Relaxed crystal structures

GdMn4Al8 (I4/mmm), relaxed in r2SCAN:
{"group": "I4/mmm", "cell": {"a": 8.846, "c": 5.218}, "sites": [["Gd", "2a", 0, 0, 0], ["Mn", "8f", 0.25, 0.25, 0.25], ["Al", "8i", 0.3426, 0, 0], ["Al", "8j", 0.2742, 0.5, 0]]}

LaFe4Al8 (I4/mmm), relaxed in r2SCAN:
{"group": "I4/mmm", "cell": {"a": 8.9, "c": 5.014}, "sites": [["La", "2a", 0, 0, 0], ["Fe", "8f", 0.25, 0.25, 0.25], ["Al", "8i", 0.3468, 0, 0], ["Al", "8j", 0.2712, 0.5, 0]]}

VFe4Al8 (I4/mmm), relaxed in r2SCAN:
{"group": "I4/mmm", "cell": {"a": 8.52, "c": 4.967}, "sites": [["V", "2a", 0, 0, 0], ["Fe", "8f", 0.25, 0.25, 0.25], ["Al", "8i", 0.3291, 0, 0], ["Al", "8j", 0.2827, 0.5, 0]]}

MnFe4Al8 (I4/mmm), relaxed in r2SCAN:
{"group": "I4/mmm", "cell": {"a": 8.522, "c": 4.98}, "sites": [["Mn", "2a", 0, 0, 0], ["Fe", "8f", 0.25, 0.25, 0.25], ["Al", "8i", 0.3305, 0, 0], ["Al", "8j", 0.2816, 0.5, 0]]}

MgFe4Al8 (I4/mmm), relaxed in r2SCAN:
{"group": "I4/mmm", "cell": {"a": 8.605, "c": 5.028}, "sites": [["Mg", "2a", 0, 0, 0], ["Fe", "8f", 0.25, 0.25, 0.25], ["Al", "8i", 0.3333, 0, 0], ["Al", "8j", 0.2766, 0.5, 0]]}

TiFe4Al8 (I4/mmm), relaxed in r2SCAN:
{"group": "I4/mmm", "cell": {"a": 8.537, "c": 4.941}, "sites": [["Ti", "2a", 0, 0, 0], ["Fe", "8f", 0.25, 0.25, 0.25], ["Al", "8i", 0.3336, 0, 0], ["Al", "8j", 0.2845, 0.5, 0]]}
